Relaxed surfaces of W2SSe3 (P63/mmc)

Miller indices refer to the conventional cell with roughly a = 6.5 Å, c = 13.0 Å. A slab's termination, or an adsorbate's site, needn't be the most stable one. Unless it was free, the lattice is the bulk crystal's, which may come from another functional.

A (0001) slab (4 S, 12 Se and 8 W atoms), relaxed in r2SCAN+rVV10:
24
Lattice="6.5319 0 0 -3.266 5.6568 0 0 0 24.5978" pbc="T T F"
Se 1.629 0.941 7.361
Se 4.903 0.941 7.361
Se 3.266 3.776 7.361
S 0 3.771 7.493
W 0 1.921 9.034
W 3.266 1.886 9.031
W -1.602 4.696 9.034
W 1.602 4.696 9.034
S 0 3.771 10.58
Se 1.632 0.942 10.706
Se 4.9 0.942 10.706
Se 3.266 3.772 10.706
Se 0 1.885 13.892
Se -1.634 4.714 13.892
Se 1.634 4.714 13.892
S 3.266 1.886 14.018
W 1.664 0.961 15.563
W 4.868 0.961 15.563
W 3.266 3.736 15.563
W 0 3.771 15.567
S 3.266 1.886 17.105
Se 0 1.881 17.237
Se -1.637 4.716 17.237
Se 1.637 4.716 17.237
